Relaxed structures from a DFT study of a neutral Bi atom on Si's site in Cl-covered Si(001)-2×1

They can include metastable forms and reference structures, such as a clean host or a free molecule. Learned potentials proposed many of the starting structures, and made any amorphous part.

A slab (BiCl16H32Si223), relaxed in r2SCAN+rVV10 with the first 64 atoms held:
272
Lattice="15.3748 0 0 0 15.3748 0 0 0 32.5" pbc="T T F"
H 1.133 1.922 6
H 2.711 1.922 6
H 4.977 1.922 6
H 6.554 1.922 6
H 8.82 1.922 6
H 10.398 1.922 6
H 12.664 1.922 6
H 14.242 1.922 6
H 1.133 5.766 6
H 2.711 5.766 6
H 4.977 5.766 6
H 6.554 5.766 6
H 8.82 5.766 6
H 10.398 5.766 6
H 12.664 5.766 6
H 14.242 5.766 6
H 1.133 9.609 6
H 2.711 9.609 6
H 4.977 9.609 6
H 6.554 9.609 6
H 8.82 9.609 6
H 10.398 9.609 6
H 12.664 9.609 6
H 14.242 9.609 6
H 1.133 13.453 6
H 2.711 13.453 6
H 4.977 13.453 6
H 6.554 13.453 6
H 8.82 13.453 6
H 10.398 13.453 6
H 12.664 13.453 6
H 14.242 13.453 6
Si 0 1.922 6.968
Si 3.844 1.922 6.968
Si 7.687 1.922 6.968
Si 11.531 1.922 6.968
Si 0 5.766 6.968
Si 3.844 5.766 6.968
Si 7.687 5.766 6.968
Si 11.531 5.766 6.968
Si 0 9.609 6.968
Si 3.844 9.609 6.968
Si 7.687 9.609 6.968
Si 11.531 9.609 6.968
Si 0 13.453 6.968
Si 3.844 13.453 6.968
Si 7.687 13.453 6.968
Si 11.531 13.453 6.968
Si 0 0 8.327
Si 3.844 0 8.327
Si 7.687 0 8.327
Si 11.531 0 8.327
Si 0 3.844 8.327
Si 3.844 3.844 8.327
Si 7.687 3.844 8.327
Si 11.531 3.844 8.327
Si 0 7.687 8.327
Si 3.844 7.687 8.327
Si 7.687 7.687 8.327
Si 11.531 7.687 8.327
Si 0 11.531 8.327
Si 3.844 11.531 8.327
Si 7.687 11.531 8.327
Si 11.531 11.531 8.327
Si 5.766 -0.001 9.688
Si 1.921 3.843 9.682
Si 5.766 3.843 9.687
Si 9.609 3.842 9.682
Si 13.454 3.843 9.687
Si 1.921 7.689 9.682
Si 5.765 7.689 9.687
Si 9.609 7.689 9.682
Si 13.454 7.688 9.687
Si 1.92 11.536 9.68
Si 5.766 11.533 9.688
Si 9.609 11.533 9.683
Si 13.455 11.535 9.685
Si 1.92 15.371 9.68
Si 9.609 15.373 9.682
Si 13.455 15.37 9.685
Si 1.915 1.916 11.032
Si 5.766 1.92 11.048
Si 9.611 1.92 11.039
Si 13.461 1.916 11.042
Si 1.919 5.766 11.038
Si 5.763 5.766 11.047
Si 9.612 5.765 11.037
Si 13.456 5.766 11.048
Si 1.914 9.616 11.032
Si 5.764 9.612 11.049
Si 9.609 9.612 11.038
Si 13.46 9.615 11.042
Si 1.921 13.453 11.043
Si 9.609 13.453 11.043
Si 5.765 13.454 11.053
Si 13.453 13.453 11.053
Si 0.007 1.919 12.406
Si 3.829 1.907 12.39
Si 7.694 1.918 12.404
Si 11.536 1.906 12.39
Si 0.006 5.766 12.409
Si 3.835 5.766 12.402
Si 7.693 5.766 12.399
Si 11.528 5.766 12.402
Si 0.006 9.614 12.406
Si 3.826 9.625 12.391
Si 7.692 9.614 12.405
Si 11.534 9.624 12.389
Si 0.006 13.454 12.408
Si 3.837 13.454 12.408
Si 7.693 13.454 12.409
Si 11.525 13.452 12.408
Si 3.812 3.827 13.741
Si 11.545 3.827 13.74
Si 3.81 7.704 13.741
Si 11.544 7.704 13.741
Si 0.01 0 13.769
Si 3.832 0 13.769
Si 7.696 0.001 13.771
Si 0.011 3.841 13.766
Si 7.697 3.845 13.759
Si 0.009 7.691 13.766
Si 7.696 7.687 13.759
Si 0.009 11.533 13.769
Si 3.83 11.534 13.769
Si 7.695 11.532 13.771
Si 11.523 11.532 13.769
Si 11.525 15.372 13.768
Si 5.764 -0.001 15.111
Si 5.744 3.805 15.069
Si 9.633 3.802 15.106
Si 13.457 3.839 15.11
Si 5.742 7.73 15.067
Si 9.631 7.727 15.107
Si 13.456 7.693 15.11
Si 5.762 11.535 15.11
Si 9.609 11.533 15.15
Si 13.453 11.533 15.111
Si 9.611 15.371 15.149
Si 13.454 15.373 15.111
Si 1.921 -0.001 15.152
Si 1.92 3.841 15.151
Si 1.918 7.693 15.151
Si 1.92 11.535 15.153
Si 5.545 5.769 16.31
Si 9.828 5.762 16.363
Si 1.918 1.921 16.523
Si 5.755 1.916 16.471
Si 9.616 1.916 16.525
Si 13.457 1.919 16.465
Si 1.898 5.767 16.519
Si 13.479 5.766 16.458
Si 1.916 9.614 16.523
Si 5.754 9.616 16.47
Si 9.615 9.616 16.526
Si 13.455 9.612 16.465
Si 1.92 13.454 16.525
Si 5.763 13.455 16.47
Si 9.611 13.452 16.524
Si 13.454 13.454 16.467
Si 7.656 1.867 17.848
Si 7.654 9.664 17.849
Si 3.865 1.917 17.861
Si 11.567 1.915 17.856
Si 15.344 1.919 17.86
Si 3.821 5.77 17.874
Bi 7.656 5.765 17.859
Si 11.617 5.767 17.87
Si 15.344 5.765 17.866
Si 3.865 9.62 17.861
Si 11.566 9.619 17.856
Si 15.342 9.612 17.86
Si 3.871 13.456 17.859
Si 7.657 13.452 17.855
Si 11.562 13.454 17.856
Si 15.344 13.453 17.859
Si 3.885 -0.001 19.225
Si 15.329 -0.001 19.222
Si 3.883 3.837 19.221
Si 11.581 3.835 19.217
Si 15.33 3.84 19.221
Si 3.882 7.701 19.223
Si 11.581 7.7 19.216
Si 15.327 7.691 19.221
Si 3.883 11.539 19.225
Si 11.575 11.536 19.221
Si 15.328 11.532 19.221
Si 7.641 11.555 19.233
Si 7.641 15.349 19.233
Si 11.576 15.372 19.221
Si 7.643 3.625 19.382
Si 7.638 7.905 19.383
Si 1.919 0 20.493
Si 1.919 3.843 20.494
Si 9.649 3.82 20.537
Si 1.917 7.693 20.495
Si 9.646 7.711 20.536
Si 1.917 11.536 20.492
Si 9.613 11.534 20.495
Si 9.613 15.372 20.494
Si 5.759 -0.001 20.68
Si 13.452 -0.001 20.671
Si 5.723 3.82 20.723
Si 13.453 3.841 20.674
Si 5.72 7.716 20.726
Si 13.452 7.691 20.674
Si 5.757 11.537 20.68
Si 13.45 11.533 20.671
Si 1.923 1.92 21.826
Si 1.92 5.768 21.82
Si 9.604 5.765 21.832
Si 1.92 9.617 21.826
Si 1.916 13.455 21.826
Si 9.61 13.453 21.829
Si 9.63 1.898 21.856
Si 9.63 9.634 21.855
Si 5.747 1.899 22.106
Si 13.453 1.919 22.07
Si 5.763 5.768 22.086
Si 13.449 5.766 22.064
Si 5.746 9.637 22.107
Si 13.451 9.614 22.07
Si 5.757 13.455 22.08
Si 13.445 13.454 22.067
Si 0.095 1.925 23.31
Si 3.73 1.911 23.339
Si 7.784 1.92 23.323
Si 11.452 1.908 23.342
Si 0.091 5.77 23.308
Si 3.738 5.767 23.319
Si 7.783 5.768 23.324
Si 11.436 5.763 23.317
Si 0.092 9.615 23.311
Si 3.728 9.624 23.338
Si 7.784 9.617 23.322
Si 11.452 9.62 23.343
Si 0.085 13.457 23.309
Si 3.736 13.454 23.323
Si 7.782 13.455 23.316
Si 11.434 13.452 23.321
Si 0.695 0 24.529
Si 0.705 3.848 24.526
Si 3.12 3.845 24.536
Si 8.403 3.842 24.534
Si 10.82 3.84 24.534
Si 0.703 7.691 24.525
Si 3.119 7.69 24.535
Si 8.402 7.694 24.533
Si 10.82 7.688 24.534
Si 0.693 11.539 24.531
Si 3.105 11.542 24.548
Si 8.402 11.538 24.539
Si 3.108 15.367 24.547
Si 8.402 15.373 24.538
Si 10.819 11.538 24.55
Si 10.82 15.365 24.55
Cl 15.344 0.006 26.456
Cl 7.693 3.849 26.467
Cl 11.52 3.849 26.47
Cl 3.824 3.851 26.471
Cl 15.364 3.85 26.456
Cl 3.823 7.682 26.47
Cl 7.693 7.691 26.466
Cl 11.517 7.674 26.471
Cl 15.364 7.691 26.456
Cl 3.808 11.539 26.483
Cl 7.681 11.541 26.467
Cl 15.341 11.538 26.457
Cl 11.51 11.552 26.489
Cl 11.51 15.349 26.489
Cl 3.81 15.365 26.482
Cl 7.683 15.373 26.467

A slab (BiCl16H32Si223, net moment 0.9 μB), relaxed in r2SCAN+rVV10 with the first 64 atoms held:
272
Lattice="15.3748 0 0 0 15.3748 0 0 0 32.5" pbc="T T F"
H 1.133 1.922 6
H 2.711 1.922 6
H 4.977 1.922 6
H 6.554 1.922 6
H 8.82 1.922 6
H 10.398 1.922 6
H 12.664 1.922 6
H 14.242 1.922 6
H 1.133 5.766 6
H 2.711 5.766 6
H 4.977 5.766 6
H 6.554 5.766 6
H 8.82 5.766 6
H 10.398 5.766 6
H 12.664 5.766 6
H 14.242 5.766 6
H 1.133 9.609 6
H 2.711 9.609 6
H 4.977 9.609 6
H 6.554 9.609 6
H 8.82 9.609 6
H 10.398 9.609 6
H 12.664 9.609 6
H 14.242 9.609 6
H 1.133 13.453 6
H 2.711 13.453 6
H 4.977 13.453 6
H 6.554 13.453 6
H 8.82 13.453 6
H 10.398 13.453 6
H 12.664 13.453 6
H 14.242 13.453 6
Si 0 1.922 6.968
Si 3.844 1.922 6.968
Si 7.687 1.922 6.968
Si 11.531 1.922 6.968
Si 0 5.766 6.968
Si 3.844 5.766 6.968
Si 7.687 5.766 6.968
Si 11.531 5.766 6.968
Si 0 9.609 6.968
Si 3.844 9.609 6.968
Si 7.687 9.609 6.968
Si 11.531 9.609 6.968
Si 0 13.453 6.968
Si 3.844 13.453 6.968
Si 7.687 13.453 6.968
Si 11.531 13.453 6.968
Si 0 0 8.327
Si 3.844 0 8.327
Si 7.687 0 8.327
Si 11.531 0 8.327
Si 0 3.844 8.327
Si 3.844 3.844 8.327
Si 7.687 3.844 8.327
Si 11.531 3.844 8.327
Si 0 7.687 8.327
Si 3.844 7.687 8.327
Si 7.687 7.687 8.327
Si 11.531 7.687 8.327
Si 0 11.531 8.327
Si 3.844 11.531 8.327
Si 7.687 11.531 8.327
Si 11.531 11.531 8.327
Si 1.922 0 9.684
Si 5.764 0.001 9.69
Si 9.61 -0.001 9.684
Si 13.453 0 9.69
Si 1.922 3.843 9.686
Si 5.758 3.825 9.678
Si 9.617 3.824 9.671
Si 13.453 3.842 9.691
Si 1.922 7.688 9.688
Si 5.767 7.689 9.687
Si 9.608 7.686 9.682
Si 13.452 7.687 9.693
Si 1.922 11.533 9.685
Si 13.453 11.531 9.692
Si 5.758 11.551 9.676
Si 9.617 11.55 9.672
Si 1.921 1.921 11.045
Si 5.73 5.747 11.024
Si 9.647 5.745 11.012
Si 1.919 5.765 11.046
Si 1.918 9.611 11.045
Si 5.727 9.63 11.021
Si 9.645 9.628 11.014
Si 1.92 13.455 11.045
Si 5.764 1.917 11.06
Si 9.613 1.916 11.051
Si 13.455 1.92 11.056
Si 13.456 5.764 11.056
Si 13.455 9.609 11.057
Si 5.763 13.459 11.06
Si 9.612 13.458 11.05
Si 13.455 13.454 11.055
Si 7.696 5.553 12.268
Si 7.689 9.823 12.268
Si 0.006 1.921 12.414
Si 3.835 1.918 12.414
Si 7.694 1.897 12.414
Si 11.53 1.917 12.415
Si 0.008 5.764 12.417
Si 3.829 5.758 12.42
Si 11.532 5.757 12.42
Si 0.005 9.611 12.417
Si 3.83 9.618 12.419
Si 11.532 9.616 12.421
Si 0.007 13.454 12.414
Si 3.833 13.457 12.414
Si 7.694 13.478 12.414
Si 11.528 13.456 12.414
Si 0.01 0 13.777
Si 3.832 0 13.78
Si 7.698 0 13.79
Si 11.525 -0.001 13.78
Si 0.011 3.841 13.776
Si 3.827 3.837 13.779
Si 7.699 3.79 13.795
Si 11.529 3.836 13.78
Si 0.011 7.687 13.774
Si 3.779 7.688 13.769
Bi 7.703 7.688 13.798
Si 11.576 7.686 13.772
Si 0.01 11.533 13.776
Si 3.827 11.539 13.779
Si 11.529 11.538 13.78
Si 7.697 11.585 13.795
Si 5.761 0.002 15.124
Si 13.455 0 15.121
Si 5.757 3.838 15.122
Si 13.459 3.84 15.124
Si 13.479 7.688 15.132
Si 5.756 11.537 15.123
Si 13.458 11.533 15.124
Si 1.921 0 15.162
Si 1.918 3.842 15.164
Si 9.62 3.838 15.165
Si 1.898 7.687 15.173
Si 1.917 11.535 15.164
Si 9.62 11.537 15.164
Si 9.615 15.373 15.165
Si 5.541 7.691 15.289
Si 9.842 7.682 15.338
Si 1.921 1.92 16.535
Si 5.764 1.92 16.481
Si 9.615 1.918 16.54
Si 13.456 1.919 16.477
Si 5.743 5.726 16.524
Si 1.921 5.76 16.538
Si 13.458 5.76 16.48
Si 1.919 9.615 16.538
Si 13.457 9.614 16.48
Si 5.741 9.653 16.526
Si 1.921 13.456 16.534
Si 5.762 13.456 16.482
Si 9.613 13.454 16.539
Si 13.455 13.454 16.478
Si 9.638 5.721 16.587
Si 9.637 9.649 16.585
Si 3.871 1.921 17.871
Si 7.658 1.922 17.866
Si 11.568 1.919 17.871
Si 15.345 1.92 17.869
Si 3.852 5.748 17.9
Si 11.59 5.747 17.901
Si 7.66 5.764 17.879
Si 15.347 5.76 17.873
Si 3.851 9.628 17.901
Si 7.658 9.609 17.879
Si 11.588 9.628 17.9
Si 15.345 9.613 17.873
Si 3.869 13.456 17.871
Si 7.657 13.451 17.866
Si 11.567 13.454 17.871
Si 15.345 13.453 17.869
Si 3.887 0.001 19.232
Si 7.643 -0.001 19.228
Si 11.579 0 19.232
Si 15.331 -0.001 19.231
Si 7.646 3.838 19.234
Si 15.332 3.838 19.234
Si 3.887 7.688 19.237
Si 7.644 7.686 19.238
Si 11.582 7.688 19.238
Si 15.331 7.686 19.229
Si 7.643 11.535 19.234
Si 15.331 11.535 19.234
Si 3.879 3.828 19.252
Si 11.592 3.827 19.253
Si 3.876 11.549 19.252
Si 11.59 11.548 19.253
Si 1.92 0 20.501
Si 9.61 -0.001 20.496
Si 1.914 3.835 20.514
Si 9.613 3.84 20.502
Si 1.92 7.687 20.503
Si 9.614 7.687 20.501
Si 1.913 11.54 20.515
Si 9.611 11.534 20.502
Si 5.767 0 20.679
Si 13.456 -0.001 20.684
Si 5.767 3.84 20.686
Si 13.465 3.834 20.697
Si 5.765 7.687 20.685
Si 13.459 7.687 20.687
Si 5.766 11.534 20.685
Si 13.464 11.539 20.697
Si 1.916 1.915 21.84
Si 9.611 1.918 21.829
Si 1.92 5.765 21.831
Si 9.612 5.763 21.827
Si 1.921 9.61 21.831
Si 9.611 9.61 21.827
Si 1.916 13.461 21.84
Si 9.609 13.455 21.828
Si 5.768 1.918 22.077
Si 13.46 1.914 22.087
Si 5.767 5.764 22.076
Si 13.457 5.764 22.08
Si 5.767 9.61 22.076
Si 13.458 9.61 22.08
Si 5.767 13.456 22.077
Si 13.46 13.459 22.087
Si 0.098 1.916 23.336
Si 3.749 1.919 23.32
Si 7.786 1.92 23.318
Si 11.436 1.918 23.318
Si 0.098 5.766 23.324
Si 3.749 5.764 23.317
Si 7.786 5.765 23.316
Si 11.437 5.764 23.317
Si 0.099 9.61 23.324
Si 3.749 9.608 23.317
Si 7.785 9.61 23.316
Si 11.436 9.608 23.316
Si 0.098 13.461 23.336
Si 3.75 13.454 23.32
Si 7.785 13.456 23.319
Si 11.436 13.453 23.317
Si 3.138 -0.001 24.541
Si 8.403 0 24.536
Si 0.716 3.844 24.539
Si 3.133 3.842 24.533
Si 8.403 3.843 24.531
Si 10.82 3.841 24.531
Si 0.718 7.688 24.538
Si 3.134 7.686 24.533
Si 8.403 7.687 24.53
Si 10.819 7.686 24.53
Si 0.718 11.532 24.538
Si 3.134 11.531 24.533
Si 8.402 11.532 24.531
Si 10.819 11.53 24.53
Si 10.819 15.373 24.535
Si 0.722 0.001 24.555
Cl 0.025 0.002 26.492
Cl 3.857 -0.001 26.469
Cl 7.698 0.002 26.47
Cl 3.844 3.843 26.465
Cl 7.696 3.845 26.464
Cl 11.528 3.842 26.464
Cl 0.015 3.85 26.474
Cl 0.014 7.689 26.473
Cl 3.846 7.686 26.465
Cl 7.696 7.688 26.463
Cl 11.528 7.686 26.463
Cl 0.016 11.528 26.474
Cl 3.844 11.53 26.465
Cl 7.696 11.532 26.464
Cl 11.527 11.529 26.463
Cl 11.532 15.372 26.466

A slab (BiCl15H32Si223), relaxed in r2SCAN+rVV10 with the first 64 atoms held:
271
Lattice="15.3748 0 0 0 15.3748 0 0 0 32.5" pbc="T T F"
H 1.133 1.922 6
H 2.711 1.922 6
H 4.977 1.922 6
H 6.554 1.922 6
H 8.82 1.922 6
H 10.398 1.922 6
H 12.664 1.922 6
H 14.242 1.922 6
H 1.133 5.766 6
H 2.711 5.766 6
H 4.977 5.766 6
H 6.554 5.766 6
H 8.82 5.766 6
H 10.398 5.766 6
H 12.664 5.766 6
H 14.242 5.766 6
H 1.133 9.609 6
H 2.711 9.609 6
H 4.977 9.609 6
H 6.554 9.609 6
H 8.82 9.609 6
H 10.398 9.609 6
H 12.664 9.609 6
H 14.242 9.609 6
H 1.133 13.453 6
H 2.711 13.453 6
H 4.977 13.453 6
H 6.554 13.453 6
H 8.82 13.453 6
H 10.398 13.453 6
H 12.664 13.453 6
H 14.242 13.453 6
Si 0 1.922 6.968
Si 3.844 1.922 6.968
Si 7.687 1.922 6.968
Si 11.531 1.922 6.968
Si 0 5.766 6.968
Si 3.844 5.766 6.968
Si 7.687 5.766 6.968
Si 11.531 5.766 6.968
Si 0 9.609 6.968
Si 3.844 9.609 6.968
Si 7.687 9.609 6.968
Si 11.531 9.609 6.968
Si 0 13.453 6.968
Si 3.844 13.453 6.968
Si 7.687 13.453 6.968
Si 11.531 13.453 6.968
Si 0 0 8.327
Si 3.844 0 8.327
Si 7.687 0 8.327
Si 11.531 0 8.327
Si 0 3.844 8.327
Si 3.844 3.844 8.327
Si 7.687 3.844 8.327
Si 11.531 3.844 8.327
Si 0 7.687 8.327
Si 3.844 7.687 8.327
Si 7.687 7.687 8.327
Si 11.531 7.687 8.327
Si 0 11.531 8.327
Si 3.844 11.531 8.327
Si 7.687 11.531 8.327
Si 11.531 11.531 8.327
Si 1.922 0 9.681
Si 5.766 0 9.687
Si 9.609 0 9.681
Si 13.453 0 9.687
Si 1.922 3.844 9.681
Si 5.766 3.844 9.687
Si 9.609 3.844 9.681
Si 13.453 3.844 9.687
Si 1.922 7.687 9.681
Si 5.766 7.687 9.687
Si 9.609 7.687 9.681
Si 13.453 7.687 9.687
Si 1.922 11.531 9.681
Si 5.766 11.531 9.687
Si 9.609 11.531 9.681
Si 13.453 11.531 9.687
Si 1.922 1.922 11.037
Si 5.766 1.922 11.048
Si 9.609 1.922 11.037
Si 13.453 1.922 11.048
Si 1.922 5.766 11.037
Si 5.766 5.766 11.048
Si 9.609 5.766 11.037
Si 13.453 5.766 11.048
Si 1.922 9.609 11.037
Si 5.766 9.609 11.048
Si 9.609 9.609 11.037
Si 13.453 9.609 11.048
Si 1.922 13.453 11.037
Si 5.766 13.453 11.048
Si 9.609 13.453 11.037
Si 13.453 13.453 11.048
Si 0.006 1.922 12.401
Si 3.837 1.922 12.401
Si 7.694 1.921 12.402
Si 11.525 1.922 12.401
Si 0.006 5.765 12.401
Si 3.837 5.766 12.401
Si 7.694 5.765 12.402
Si 11.525 5.766 12.401
Si 0.006 9.609 12.401
Si 3.837 9.609 12.401
Si 7.694 9.609 12.402
Si 11.525 9.609 12.401
Si 0.006 13.453 12.401
Si 3.837 13.453 12.401
Si 7.694 13.453 12.402
Si 11.525 13.453 12.401
Si 0.009 0 13.76
Si 3.834 0 13.761
Si 7.698 0 13.761
Si 11.522 0 13.76
Si 0.009 3.843 13.76
Si 3.833 3.844 13.76
Si 7.698 3.843 13.761
Si 11.521 3.844 13.76
Si 0.009 7.687 13.76
Si 3.834 7.688 13.761
Si 7.697 7.687 13.761
Si 11.521 7.688 13.76
Si 0.009 11.531 13.76
Si 3.833 11.531 13.76
Si 7.698 11.531 13.761
Si 11.521 11.531 13.76
Si 1.921 0 15.139
Si 5.766 0 15.099
Si 9.611 0 15.14
Si 13.452 0 15.099
Si 1.921 3.844 15.14
Si 5.765 3.844 15.098
Si 9.61 3.844 15.14
Si 13.453 3.844 15.099
Si 1.921 7.687 15.14
Si 5.765 7.687 15.099
Si 9.61 7.687 15.141
Si 13.452 7.687 15.099
Si 1.921 11.531 15.14
Si 5.765 11.531 15.098
Si 9.61 11.531 15.14
Si 13.453 11.531 15.099
Si 5.766 1.922 16.45
Si 13.452 1.922 16.45
Si 5.765 5.765 16.449
Si 13.452 5.765 16.45
Si 5.765 9.61 16.449
Si 13.452 9.61 16.45
Si 5.766 13.452 16.45
Si 13.452 13.453 16.45
Si 1.92 1.922 16.506
Si 9.611 1.922 16.508
Si 1.921 5.766 16.508
Si 9.61 5.766 16.508
Si 1.921 9.609 16.508
Si 9.61 9.609 16.508
Si 1.92 13.453 16.506
Si 9.611 13.453 16.508
Si 3.872 1.922 17.835
Si 7.659 1.922 17.837
Si 11.563 1.923 17.84
Si 15.343 1.922 17.837
Si 3.874 5.766 17.837
Si 7.657 5.765 17.837
Si 11.562 5.765 17.84
Si 15.343 5.766 17.838
Si 3.874 9.609 17.837
Si 7.657 9.61 17.837
Si 11.562 9.61 17.839
Si 15.343 9.609 17.838
Si 3.873 13.453 17.835
Si 7.659 13.453 17.837
Si 11.563 13.451 17.84
Si 15.343 13.453 17.837
Si 3.885 0 19.193
Si 7.642 0 19.195
Si 11.576 0 19.198
Si 15.328 0 19.196
Si 3.887 3.843 19.195
Si 7.648 3.843 19.197
Si 11.576 3.845 19.202
Si 15.328 3.844 19.197
Si 3.889 7.687 19.197
Si 7.642 7.687 19.195
Si 11.578 7.687 19.198
Si 15.327 7.688 19.199
Si 3.887 11.532 19.195
Si 7.648 11.532 19.197
Si 11.576 11.53 19.202
Si 15.328 11.531 19.196
Si 1.92 0 20.46
Si 9.608 0 20.462
Si 1.92 3.844 20.461
Si 9.61 3.851 20.471
Si 1.921 7.687 20.461
Si 9.61 7.687 20.458
Si 1.92 11.531 20.461
Si 9.61 11.524 20.471
Si 5.762 0 20.64
Si 13.452 0 20.647
Si 5.768 3.84 20.639
Si 13.454 3.846 20.65
Si 5.766 7.687 20.644
Si 5.768 11.535 20.639
Si 13.454 11.529 20.65
Si 13.452 7.687 20.651
Si 1.92 1.922 21.788
Si 9.607 1.922 21.791
Si 1.918 5.765 21.789
Si 9.606 5.779 21.797
Si 1.918 9.609 21.789
Si 9.606 9.596 21.797
Si 1.92 13.453 21.788
Si 9.607 13.453 21.791
Si 5.763 1.919 22.034
Si 13.452 1.922 22.04
Si 5.773 5.76 22.03
Si 13.452 5.767 22.047
Si 5.773 9.615 22.03
Si 13.452 9.608 22.047
Si 5.762 13.456 22.034
Si 13.452 13.453 22.04
Si 0.096 1.922 23.279
Si 3.746 1.921 23.276
Si 7.777 1.906 23.278
Si 11.433 1.92 23.28
Si 0.099 5.771 23.291
Si 3.754 5.757 23.263
Si 7.786 5.755 23.269
Si 11.427 5.767 23.282
Si 0.099 9.604 23.291
Si 3.754 9.618 23.263
Si 7.786 9.62 23.269
Si 11.427 9.607 23.283
Si 0.096 13.453 23.279
Si 3.746 13.454 23.276
Si 7.777 13.469 23.278
Si 11.433 13.454 23.28
Si 0.714 0 24.493
Si 3.129 0 24.491
Si 8.402 0 24.496
Si 10.817 0 24.495
Si 0.714 3.843 24.494
Si 3.131 3.844 24.489
Si 8.389 3.832 24.463
Si 10.805 3.841 24.487
Si 0.748 7.687 24.507
Si 3.164 7.687 24.467
Si 10.903 7.687 24.539
Si 0.714 11.532 24.494
Si 3.13 11.531 24.489
Si 8.389 11.543 24.463
Si 10.805 11.533 24.488
Bi 8.201 7.687 25.103
Cl 11.905 7.687 26.349
Cl 0.009 0 26.428
Cl 3.839 0 26.424
Cl 7.695 0 26.431
Cl 11.527 0 26.428
Cl 0.005 3.84 26.427
Cl 3.838 3.848 26.424
Cl 7.68 3.904 26.404
Cl 11.489 3.852 26.431
Cl 3.945 7.688 26.38
Cl 0.005 11.534 26.427
Cl 3.837 11.527 26.424
Cl 7.679 11.471 26.404
Cl 11.489 11.523 26.432
Cl 0.138 7.687 26.472
